Relaxed structures: P42/mnm SnO2(100) on Pm-3m TlBr(110)

3 cells of SnO2(100) on 2 of TlBr(110), with [01-1] along [1-10]; the film is strained by +0.7% and −4.0% in the plane and +2.3% along its normal. The learned potential PET-MAD placed the film on the substrate, for up to three pairs of terminations. DFT then relaxed up to 6 Å on each side of the interface, with the rest of the substrate held and the rest of the film rigid, and the same atoms of each slab alone.

The interface (14 Br, 48 O, 24 Sn and 14 Tl atoms), relaxed in r2SCAN+rVV10:
100
Lattice="0 5.5893 0 -7.9045 0 0 0 0 51.84" pbc="T T F"
Br -5.946 2.802 6.708
Br -1.994 2.802 6.708
Tl -3.969 5.584 6.702
Tl -0.016 5.584 6.702
Br -5.939 0.004 9.445
Br -1.987 0.004 9.445
Tl -3.958 2.798 9.454
Tl -0.005 2.798 9.454
Tl -3.952 0 12.325
Tl 0 0 12.325
Br -5.928 2.795 12.325
Br -1.976 2.795 12.325
Br -5.928 0 15.12
Br -1.976 0 15.12
Tl -3.952 2.795 15.12
Tl 0 2.795 15.12
Tl -3.952 0 17.915
Tl 0 0 17.915
Br -5.928 2.795 17.915
Br -1.976 2.795 17.915
Br -2.018 5.571 20.58
Tl -3.904 2.744 20.708
Tl -7.887 2.877 20.702
Br -6 0.033 21.071
Br -1.864 2.736 23.205
Tl -3.909 5.467 23.575
Tl -0.064 0.405 23.977
Br -5.667 2.867 24.436
O -2.641 4.182 25.917
O -5.342 0.171 26.049
O -0.269 1.945 26.141
Sn -6.269 1.786 26.891
Sn -1.056 3.578 27.017
Sn -3.647 5.487 27.091
O -4.326 1.734 27.818
O -7.001 3.588 27.773
O -1.73 5.382 27.931
O -6.986 0.756 28.549
O -1.774 2.591 28.604
O -4.386 4.429 28.608
Sn -0.96 0.88 29.442
Sn -6.274 4.604 29.415
Sn -3.645 2.705 29.484
O -2.84 1.022 30.344
O -5.51 2.901 30.33
O -0.203 4.763 30.337
O -5.479 0.111 30.958
O -0.213 1.97 30.977
O -2.852 3.822 30.987
Sn -6.265 1.793 31.871
Sn -0.995 3.656 31.871
Sn -3.63 5.519 31.871
O -4.427 1.603 32.795
O -7.062 3.466 32.795
O -1.792 5.329 32.795
O -7.062 0.671 33.379
O -1.792 2.534 33.379
O -4.427 4.397 33.379
Sn -0.995 0.861 34.303
Sn -3.63 2.724 34.303
Sn -6.264 4.587 34.303
O -2.833 1.049 35.225
O -5.468 2.912 35.225
O -0.199 4.775 35.225
O -5.468 0.118 35.812
O -0.198 1.981 35.812
O -2.833 3.844 35.812
Sn -6.265 1.793 36.734
Sn -0.995 3.656 36.734
Sn -3.63 5.519 36.734
O -4.427 1.603 37.658
O -7.062 3.466 37.658
O -1.792 5.329 37.658
O -7.062 0.671 38.242
O -1.792 2.534 38.242
O -4.427 4.397 38.242
Sn -0.995 0.861 39.166
Sn -3.63 2.724 39.166
Sn -6.264 4.587 39.166
O -2.845 1.04 40.065
O -5.48 2.903 40.065
O -0.21 4.766 40.065
O -5.481 0.106 40.697
O -0.212 1.969 40.697
O -2.846 3.833 40.697
Sn -6.26 1.799 41.592
Sn -0.99 3.662 41.592
Sn -3.625 5.525 41.592
O -4.38 1.663 42.454
O -7.015 3.526 42.454
O -1.745 5.389 42.454
O -6.975 0.783 43.201
O -1.705 2.646 43.201
O -4.34 4.509 43.201
Sn -1.025 0.815 44.048
Sn -3.66 2.678 44.048
Sn -6.294 4.541 44.048
O -2.699 1.241 45.066
O -5.334 3.104 45.066
O -0.064 4.967 45.066

The strained slab of P42/mnm SnO2(100) alone (48 O and 24 Sn atoms), relaxed in r2SCAN+rVV10:
72
Lattice="0 5.5893 0 -7.9045 0 0 0 0 33.6" pbc="T T F"
O -5.343 0.293 7.261
O -0.073 2.156 7.261
O -2.708 4.019 7.261
Sn -6.297 1.739 8.275
Sn -1.028 3.602 8.275
Sn -3.662 5.465 8.275
O -4.341 1.711 9.122
O -6.976 3.574 9.122
O -1.706 5.437 9.122
O -7.013 0.727 9.865
O -1.743 2.59 9.865
O -4.377 4.454 9.865
Sn -0.989 0.861 10.728
Sn -3.624 2.724 10.728
Sn -6.259 4.588 10.728
O -2.845 1.032 11.624
O -5.48 2.895 11.625
O -0.21 4.758 11.624
O -5.479 0.102 12.254
O -0.209 1.965 12.254
O -2.844 3.828 12.254
Sn -6.262 1.788 13.152
Sn -0.993 3.651 13.152
Sn -3.627 5.514 13.152
O -4.424 1.599 14.076
O -7.059 3.462 14.076
O -1.79 5.325 14.076
O -7.059 0.666 14.66
O -1.79 2.53 14.66
O -4.424 4.393 14.66
Sn -0.992 0.856 15.584
Sn -3.627 2.719 15.584
Sn -6.262 4.582 15.584
O -2.831 1.044 16.506
O -5.466 2.907 16.506
O -0.196 4.77 16.506
O -5.465 0.113 17.093
O -0.196 1.976 17.093
O -2.831 3.84 17.093
Sn -6.262 1.788 18.015
Sn -0.993 3.651 18.015
Sn -3.627 5.514 18.015
O -4.424 1.599 18.939
O -7.059 3.462 18.939
O -1.79 5.325 18.939
O -7.059 0.666 19.523
O -1.79 2.53 19.523
O -4.424 4.393 19.523
Sn -0.992 0.856 20.447
Sn -3.627 2.719 20.447
Sn -6.262 4.582 20.447
O -2.842 1.035 21.346
O -5.477 2.898 21.346
O -0.207 4.761 21.346
O -5.479 0.102 21.978
O -0.209 1.965 21.978
O -2.844 3.828 21.978
Sn -6.257 1.794 22.873
Sn -0.988 3.658 22.873
Sn -3.623 5.521 22.873
O -4.377 1.659 23.735
O -7.012 3.522 23.735
O -1.742 5.385 23.735
O -6.972 0.778 24.482
O -1.702 2.642 24.482
O -4.337 4.505 24.482
Sn -1.022 0.81 25.329
Sn -3.657 2.673 25.329
Sn -6.292 4.536 25.329
O -2.696 1.236 26.347
O -5.331 3.099 26.347
O -0.061 4.962 26.347
